Relaxed surfaces of MgH2 (Pbca)

Miller indices refer to the conventional cell with roughly a = 9.3 Å, b = 4.9 Å, c = 4.8 Å. A slab's termination, or an adsorbate's site, needn't be the most stable one. Unless it was free, the lattice is the bulk crystal's, which may come from another functional.

A (211) slab (64 H and 32 Mg atoms), relaxed in r2SCAN+rVV10:
96
Lattice="6.7841 0 0 -0.1911 11.4857 0 0 0 24.9873" pbc="T T F"
H 4.017 8.214 7.075
H 1.354 6.931 7.197
H 2.185 10.239 7.413
H 3.358 1.359 7.493
H 5.858 4.159 7.579
H 2.549 4.48 7.638
H 5.603 10.464 7.642
Mg 2.397 8.27 8.022
H 0.61 1.432 8.131
Mg 0.655 5.49 8.142
H 5.7 6.527 8.075
Mg 5.45 8.44 8.257
Mg 3.718 11.17 8.288
Mg 4.267 5.265 8.404
Mg 0.574 10.921 8.407
Mg 2.384 2.631 8.451
Mg 5.91 2.58 8.691
H 0.582 8.945 8.724
H 4.122 3.295 9.079
H 3.195 6.696 9.134
H 0.83 3.681 9.167
H 3.948 9.447 9.212
H 5.021 0.906 9.358
H 2.124 11.367 9.544
H 0.72 6.204 9.91
H 5.058 5.077 10.175
H 5.712 8.074 10.217
H 6.459 10.699 10.198
H 2.425 2.264 10.393
H 2.231 8.441 10.548
H 5.987 2.714 10.619
H 2.553 4.606 10.807
Mg 4.165 3.514 11.016
Mg 2.33 6.499 10.965
Mg 0.445 9.091 11.008
Mg 0.983 3.42 11.13
Mg 5.691 0.587 11.161
Mg 5.962 6.35 11.211
Mg 4.013 9.001 11.153
Mg 2.483 0.515 11.317
H 3.891 10.893 11.412
H 4.128 7.054 11.633
H 0.696 1.265 11.706
H 4.237 1.748 11.878
H 0.023 4.779 12.029
H 0.664 7.389 12.005
H 1.331 10.397 12.11
H 5.617 9.213 12.261
H 4.273 4.275 12.727
H 1.775 3.09 12.877
H 2.442 6.098 12.982
H 3.082 8.709 12.959
H 5.844 0.254 13.109
H 2.6 0.737 13.282
H 5.761 6.434 13.355
H 5.999 2.595 13.575
Mg 0.813 1.487 13.671
Mg 4.39 1.415 13.826
Mg 5.877 4.487 13.834
Mg 3.927 7.137 13.776
Mg 2.123 10.068 13.857
Mg 2.66 4.397 13.979
Mg 0.775 6.988 14.022
Mg 5.724 9.974 13.971
H 0.553 8.881 14.18
H 0.875 5.047 14.44
H 3.902 10.773 14.368
H 0.68 11.223 14.594
H 3.431 2.788 14.789
H 4.177 5.414 14.77
H 4.831 8.411 14.813
H 2.385 7.284 15.077
H 0.982 2.121 15.444
H 5.06 1.096 15.629
H 5.942 4.04 15.776
H 2.276 9.806 15.821
H -0.09 6.792 15.853
H 5.768 10.193 15.909
H 2.524 4.542 16.263
Mg 3.98 10.908 16.296
Mg 0.721 10.856 16.536
Mg 2.532 2.566 16.58
Mg 5.623 8.223 16.583
Mg 6.172 2.317 16.7
Mg 4.44 5.048 16.73
Mg 2.451 7.997 16.846
H 2.687 0.57 16.856
H 4.19 6.961 16.912
Mg 0.708 5.217 16.965
H 4.286 3.024 17.346
H 0.557 9.008 17.35
H 4.031 9.328 17.408
H 6.723 0.643 17.494
H 0.921 3.249 17.575
H 1.751 6.557 17.79
H 5.873 5.274 17.912

A (010) slab (48 H and 24 Mg atoms), relaxed in r2SCAN+rVV10:
72
Lattice="4.729 0 0 0 9.2701 0 0 0 28.9911" pbc="T T F"
H 2.506 4.478 7.383
H 4.588 9.113 7.383
H 0.435 2.383 7.548
H 1.93 7.018 7.548
Mg 3.961 1.245 8.365
Mg 3.133 5.88 8.365
Mg 1.364 3.566 8.524
Mg 1.001 8.201 8.524
H 2.971 2.636 9.087
H 4.122 7.271 9.087
H 2.43 0.178 9.312
H 4.664 4.813 9.312
H 0.059 0.189 9.845
H 2.305 4.824 9.845
H 0.654 2.647 10.156
H 1.711 7.282 10.156
Mg 3.659 3.533 10.668
Mg 3.434 8.168 10.668
Mg 1.328 1.088 10.977
Mg 1.037 5.723 10.977
H 3.108 1.858 11.439
H 3.985 6.493 11.439
H 0.128 4.337 11.976
H 2.236 8.973 11.976
H 2.495 4.323 12.136
H 4.598 8.958 12.136
H 0.753 1.855 12.672
H 1.611 6.49 12.672
Mg 3.664 1.05 13.136
Mg 3.429 5.685 13.136
Mg 1.315 3.508 13.429
Mg 1.05 8.143 13.429
H 3.121 2.682 13.896
H 3.972 7.317 13.896
H 2.391 0.176 14.363
H 4.703 4.811 14.363
H 0.026 0.176 14.628
H 2.338 4.811 14.628
H 0.757 2.682 15.095
H 1.608 7.317 15.095
Mg 3.679 3.508 15.562
Mg 3.414 8.143 15.562
Mg 1.3 1.05 15.855
Mg 1.065 5.685 15.855
H 3.118 1.855 16.319
H 3.976 6.49 16.319
H 0.131 4.323 16.855
H 2.234 8.958 16.855
H 2.493 4.337 17.015
H 4.601 8.973 17.015
H 0.744 1.858 17.552
H 1.621 6.493 17.552
Mg 3.692 1.088 18.014
Mg 3.401 5.723 18.014
Mg 1.295 3.533 18.323
Mg 1.07 8.168 18.323
H 3.018 2.647 18.835
H 4.075 7.282 18.835
H 2.424 0.189 19.146
H 4.67 4.824 19.146
H 0.065 0.178 19.679
H 2.299 4.813 19.679
H 0.607 2.636 19.904
H 1.758 7.271 19.904
Mg 3.728 3.566 20.467
Mg 3.365 8.201 20.467
Mg 1.596 1.245 20.626
Mg 0.768 5.88 20.626
H 2.799 2.383 21.443
H 4.295 7.018 21.443
H 0.141 4.478 21.608
H 2.223 9.113 21.608

A (111) slab (64 H and 32 Mg atoms), relaxed in r2SCAN+rVV10:
96
Lattice="6.7841 0 0 3.2965 9.8707 0 0 0 27.1457" pbc="T T F"
H 3.33 7.955 6.982
H 7.306 8.232 7.619
H 0.89 0.434 7.782
H 4.396 0.723 7.869
H 2.361 5.698 7.875
H 5.827 5.931 7.922
Mg 9.209 9.281 7.908
H 4.224 3.86 8.021
Mg 5.962 9.603 7.993
Mg 3.989 6.715 8.261
H 1.706 2.676 8.481
Mg 7.547 6.596 8.556
Mg 2.652 4.115 9.037
H 4.999 8.245 9.026
Mg 5.676 4.289 9.098
H 5.987 2.452 9.294
H 9.129 7.64 9.333
H 7.551 4.886 9.485
Mg 0.857 1.499 9.637
H 6.035 0.164 9.66
H 2.697 0.552 9.685
H 4.161 5.525 9.753
Mg 4.486 1.402 9.884
H 6.677 6.951 10.312
H 3.524 2.953 10.418
Mg 5.696 8.505 10.868
Mg 9.338 8.556 11.03
H 5.88 4.443 11.074
H 7.524 9.309 11.093
H 0.935 2.589 11.207
H 4.268 9.818 11.183
H 2.437 4.888 11.258
H 4.085 7.45 11.429
Mg 7.421 5.631 11.563
H 5.208 1.53 11.72
Mg 4.218 5.582 11.734
Mg 2.532 3.117 12.19
H 8.356 7.185 12.2
Mg 6.14 3.022 12.427
H 2.701 1.257 12.54
H 4.316 3.834 12.697
H 5.827 6.118 12.731
H 5.909 8.748 12.79
Mg 4.292 0.226 12.947
H 7.645 4.244 12.925
H 9.394 9.253 12.855
Mg 1.13 0.166 13.154
H 3.293 5.803 13.523
H 6.979 1.739 13.623
Mg 9.142 7.375 13.991
H 2.626 3.297 14.221
Mg 5.98 7.315 14.199
H 4.174 8.159 14.29
H 4.445 1.423 14.414
H 5.955 3.707 14.449
H 7.659 8.664 14.356
H 7.571 6.285 14.606
Mg 4.132 4.519 14.719
H 1.916 0.356 14.945
Mg 7.74 4.424 14.955
Mg 6.053 1.96 15.412
H 5.064 6.011 15.426
Mg 2.851 1.91 15.583
H 6.186 0.091 15.717
H 1.05 2.653 15.888
H 2.553 4.953 15.939
H 9.3 7.593 15.963
H 4.391 3.098 16.072
H 6.044 8.103 16.053
Mg 4.23 8.856 16.115
Mg 7.872 8.907 16.278
H 6.748 4.589 16.728
H 3.595 0.591 16.834
Mg 5.786 6.139 17.261
H 6.111 2.016 17.392
Mg 2.63 6.042 17.509
H 7.575 6.989 17.461
H 4.237 7.377 17.485
H 2.721 2.655 17.66
H 4.439 9.772 17.813
H 4.285 5.089 17.852
Mg 4.596 3.252 18.048
Mg 7.62 3.426 18.109
H 8.569 9.167 18.12
Mg 2.725 0.945 18.59
H 1.782 4.865 18.664
Mg 6.283 0.826 18.885
H 6.047 3.681 19.125
H 4.444 1.61 19.223
Mg 7.606 7.809 19.153
Mg 4.359 8.131 19.237
H 1.127 1.844 19.27
H 5.876 6.819 19.277
H 2.597 7.107 19.363
H 6.262 9.18 19.527
H 3.454 9.457 20.164

A (110) slab (48 H and 24 Mg atoms), relaxed in r2SCAN+rVV10:
72
Lattice="4.729 0 0 0 10.4687 0 0 0 26.5258" pbc="T T F"
H 0.554 2.088 6.908
H 2.101 6.955 7.084
H 2.507 9.933 7.616
Mg 4.037 3.188 7.739
Mg 1.248 8.474 7.682
H 2.535 4.37 7.927
H 0.165 4.854 7.915
H 0.187 10.029 8.02
H 4.282 7.795 8.189
Mg 1.343 0.997 8.309
Mg 3.429 6.143 8.27
H 3.043 1.861 8.547
H 0.538 2.666 9.346
Mg 3.541 9.494 9.256
H 1.886 8.384 9.424
Mg 1.333 4.432 9.508
H 2.305 6.012 9.886
H 4.655 6.013 9.973
H 2.189 0.381 10.081
H 4.572 0.411 10.21
H 3.1 3.779 10.315
Mg 3.563 1.952 10.495
Mg 1.083 7.374 10.788
H 4.103 8.408 10.758
H 0.79 4.372 11.4
Mg 3.689 5.298 11.473
Mg 1.034 0.242 11.728
H 1.645 8.917 11.894
H 2.398 1.85 12.048
H 0.042 1.967 12.092
H 2.436 6.696 12.221
H 0.059 6.725 12.364
Mg 3.449 8.4 12.612
H 3.977 10.223 12.557
Mg 1.289 3.285 12.867
H 3.146 4.172 12.886
H 1.583 0.348 13.64
Mg 3.44 1.235 13.659
Mg 1.28 6.589 13.914
H 0.752 4.766 13.969
H 4.67 8.263 14.162
H 2.293 8.293 14.305
H 4.687 2.553 14.434
H 2.331 2.67 14.478
H 3.084 6.072 14.632
Mg 3.695 4.278 14.798
H 3.939 0.148 15.126
Mg 1.04 9.691 15.052
Mg 3.646 7.615 15.738
H 0.626 6.581 15.768
Mg 1.166 2.569 16.03
H 1.629 0.741 16.211
H 0.157 4.109 16.316
H 2.54 4.139 16.445
H 0.074 8.975 16.553
H 2.424 8.977 16.64
Mg 3.396 0.088 17.018
H 2.843 6.605 17.102
H 4.191 1.854 17.18
Mg 1.188 5.494 17.27
H 1.686 2.659 17.979
Mg 3.386 3.523 18.217
H 0.447 7.194 18.337
Mg 1.3 8.845 18.256
H 4.542 4.96 18.506
H 2.194 0.15 18.599
H 4.564 10.134 18.611
Mg 0.692 1.332 18.787
Mg 3.481 6.515 18.843
H 2.222 5.056 18.91
H 2.628 8.034 19.442
H 4.175 2.433 19.618

A (010) slab (48 H and 24 Mg atoms), relaxed in r2SCAN+rVV10:
72
Lattice="4.729 0 0 0 9.2701 0 0 0 28.9911" pbc="T T F"
H 4.645 8.96 7.332
H 4.382 4.835 7.363
H 2.102 6.947 7.438
H 0.853 2.08 7.698
Mg 4.023 1.101 8.294
Mg 3.254 5.879 8.367
Mg 1.13 8.105 8.45
Mg 0.607 3.694 8.48
H 3.447 2.754 8.944
H 2.532 0.118 9.231
H 4.329 7.195 9.165
H 1.978 4.764 9.251
H 0.161 0.166 9.817
H 4.373 4.872 9.842
H 1.944 7.105 10.047
H 0.787 2.772 10.322
Mg 3.486 8.169 10.646
Mg 3.571 3.44 10.742
Mg 1.002 5.688 10.938
Mg 1.293 1.095 11.013
H 3.122 1.778 11.433
H 4.126 6.633 11.55
H 2.333 4.401 11.844
H 2.207 8.935 11.893
H 4.698 4.395 12.231
H 4.588 9.029 12.158
H 1.671 6.529 12.607
H 0.778 1.862 12.74
Mg 3.419 5.727 13.103
Mg 3.672 1.074 13.182
Mg 1.243 3.563 13.431
Mg 1.041 8.124 13.399
H 3.137 2.761 13.835
H 4.017 7.317 13.935
H 2.377 0.192 14.315
H 2.272 4.871 14.408
H 4.636 4.871 14.583
H 0.013 0.192 14.676
H 1.653 7.317 15.056
H 0.772 2.761 15.156
Mg 3.608 3.563 15.56
Mg 3.406 8.124 15.592
Mg 1.307 1.074 15.809
Mg 1.054 5.727 15.888
H 3.142 1.862 16.251
H 4.035 6.529 16.384
H 2.333 4.395 16.76
H 2.224 9.029 16.833
H 4.698 4.401 17.147
H 4.572 8.935 17.098
H 1.761 6.633 17.441
H 0.758 1.778 17.558
Mg 3.658 1.095 17.978
Mg 3.367 5.688 18.053
Mg 1.206 3.44 18.249
Mg 1.121 8.169 18.345
H 3.152 2.772 18.669
H 4.308 7.105 18.944
H 2.008 4.872 19.149
H 2.525 0.166 19.174
H 4.342 4.764 19.74
H 0.168 0.118 19.76
H 1.965 7.195 19.826
H 1.083 2.754 20.048
Mg 2.972 3.694 20.511
Mg 3.495 8.105 20.541
Mg 0.889 5.879 20.625
Mg 1.658 1.101 20.698
H 3.218 2.08 21.293
H 2.017 4.835 21.628
H 4.466 6.947 21.553
H 2.281 8.96 21.659

A (100) slab (32 H and 16 Mg atoms), relaxed in r2SCAN+rVV10:
48
Lattice="4.729 0 0 0 4.8641 0 0 0 32.383" pbc="T T F"
H 0.039 0.735 7.205
H 2.404 1.697 7.205
Mg 3.242 0.179 8.018
Mg 0.877 2.253 8.018
H 4.049 3.143 8.694
H 1.685 4.153 8.694
H 3.964 0.66 9.694
H 1.6 1.773 9.694
Mg 1.05 0.091 10.431
Mg 3.414 2.341 10.431
H 4.638 3.609 11.292
H 2.273 3.688 11.292
H 0.109 1.239 11.79
H 2.474 1.193 11.79
Mg 1.314 2.553 12.64
Mg 3.678 4.744 12.64
H 3.132 3.039 13.436
H 0.767 4.257 13.436
H 3.134 0.596 14.308
H 0.769 1.836 14.308
Mg 1.296 0.141 15.105
Mg 3.661 2.291 15.105
H 2.426 3.61 15.951
H 0.062 3.686 15.951
H 4.668 1.178 16.432
H 2.303 1.254 16.432
Mg 1.068 2.573 17.278
Mg 3.433 4.723 17.278
H 3.96 3.028 18.075
H 1.595 4.268 18.075
H 3.962 0.607 18.947
H 1.597 1.825 18.947
Mg 1.051 0.121 19.743
Mg 3.415 2.311 19.743
H 4.62 3.625 20.593
H 2.255 3.671 20.593
H 2.456 1.176 21.091
H 0.091 1.256 21.091
Mg 1.315 2.523 21.952
Mg 3.679 4.773 21.952
H 3.129 3.092 22.689
H 0.765 4.205 22.689
H 3.044 0.711 23.689
H 0.68 1.721 23.689
Mg 3.852 2.611 24.365
Mg 1.487 4.685 24.365
H 2.325 3.167 25.178
H 4.69 4.129 25.178

A (211) slab (96 H and 48 Mg atoms), relaxed in r2SCAN+rVV10 with the first 52 atoms held:
144
Lattice="6.7841 0 0 -0.1911 11.4857 0 0 0 30.4605" pbc="T T F"
H 1.341 10.399 12.155
H 5.638 9.181 12.354
H 4.252 4.306 12.633
H 1.765 3.088 12.833
H 2.435 6.09 12.983
H 3.084 8.7 13.012
H 5.902 0.269 13.091
H 2.586 0.7 13.309
H 5.75 6.429 13.328
H 5.996 2.607 13.491
Mg 0.794 1.482 13.669
Mg 4.4 1.36 13.837
Mg 5.835 4.477 13.759
Mg 3.937 7.132 13.797
Mg 2.656 4.354 13.927
Mg 2.193 10.126 13.887
Mg 0.758 7.009 13.965
Mg 5.799 10.003 14.055
H 0.597 8.879 14.233
H 0.843 5.057 14.396
H 4.007 10.786 14.415
H 0.691 11.217 14.633
H 3.509 2.786 14.712
H 4.158 5.396 14.741
H 4.828 8.397 14.891
H 2.341 7.179 15.091
H 0.955 2.304 15.37
H 5.252 1.086 15.569
H 5.922 4.088 15.72
H 6.572 6.698 15.749
H 2.415 9.752 15.827
H 5.883 10.184 16.046
H 2.454 4.427 16.065
H 2.699 0.605 16.227
Mg 4.091 10.966 16.406
Mg 2.538 2.475 16.496
Mg 0.64 5.13 16.534
Mg 5.681 8.124 16.624
Mg 0.912 10.843 16.574
Mg 6.144 2.352 16.663
Mg 4.246 5.007 16.701
Mg 2.502 8.001 16.791
H 4.085 6.877 16.97
H 4.33 3.055 17.132
H 0.71 8.784 17.151
H 0.212 0.784 17.448
H 4.178 9.215 17.37
H 0.862 3.394 17.477
H 1.532 6.395 17.628
H 5.829 5.177 17.827
H 4.443 0.302 18.106
H 1.765 10.57 18.306
H 4.009 8.231 7.083
H 1.346 6.928 7.185
H 2.18 10.236 7.426
H 3.352 1.346 7.491
H 5.861 4.171 7.566
H 2.536 4.477 7.637
H 5.601 10.464 7.655
Mg 2.385 8.267 8.018
H 0.605 1.424 8.131
Mg 0.638 5.496 8.134
H 5.686 6.54 8.079
Mg 5.441 8.45 8.273
Mg 3.715 11.16 8.296
Mg 2.378 2.627 8.436
Mg 4.255 5.272 8.396
Mg 0.573 10.911 8.423
Mg 5.907 2.579 8.68
H 0.577 8.937 8.725
H 4.126 3.288 9.043
H 3.185 6.707 9.128
H 0.812 3.67 9.161
H 3.951 9.447 9.236
H 5.016 0.898 9.363
H 2.125 11.361 9.559
H 0.713 6.214 9.9
H 5.05 5.07 10.152
H 5.719 8.093 10.247
H 6.458 10.687 10.221
H 2.441 2.272 10.371
H 5.968 2.702 10.618
H 2.232 8.45 10.578
H 2.536 4.609 10.767
Mg 4.135 3.486 10.975
Mg 2.33 6.499 10.958
Mg 0.97 3.415 11.11
Mg 0.451 9.099 11.06
Mg 5.701 0.595 11.162
Mg 5.948 6.35 11.186
Mg 4.027 8.997 11.189
Mg 2.497 0.515 11.325
H 3.902 10.879 11.453
H 4.118 7.056 11.63
H 0.724 1.272 11.678
H 4.209 1.722 11.882
H 0.023 4.791 11.999
H 0.66 7.379 12.002
H 2.636 2.104 18.459
H 3.273 4.693 18.461
H 5.871 7.762 18.578
H 5.962 2.428 18.831
H 2.573 8.212 18.782
H 5.987 10.09 19.008
Mg 0.799 8.969 19.135
Mg 6.054 0.486 19.271
Mg 4.132 3.133 19.275
Mg 4.379 8.889 19.298
Mg 2.845 0.384 19.401
Mg 2.327 6.069 19.35
Mg 0.967 2.985 19.502
Mg 5.946 5.997 19.485
H 0.76 4.874 19.694
H 4.113 6.782 19.842
H 1.065 1.034 19.882
H 0.856 7.212 20.09
H 4.362 1.39 20.213
H 3.431 10.282 20.24
H 5.031 4.414 20.309
H 2.583 3.27 20.561
H 0.981 9.609 20.901
H 5.065 8.586 21.097
H 6.129 0.037 21.225
H 0.111 2.777 21.333
H 2.485 5.814 21.3
H 5.955 6.196 21.417
H 2.72 0.547 21.735
Mg 4.173 6.905 21.78
Mg 0.919 6.857 22.024
Mg 2.532 10.059 22.038
Mg 5.826 4.212 22.064
Mg 4.64 1.034 22.188
Mg 6.174 9.809 22.164
Mg 2.659 3.988 22.326
H 2.692 8.06 22.329
Mg 0.912 1.217 22.442
H 4.394 2.944 22.382
H 0.761 5.006 22.823
H 4.288 10.506 22.806
H 4.219 5.313 22.894
H -0.056 8.138 22.97
H 0.925 10.733 23.035
H 1.951 2.556 23.276
H 6.071 1.253 23.377
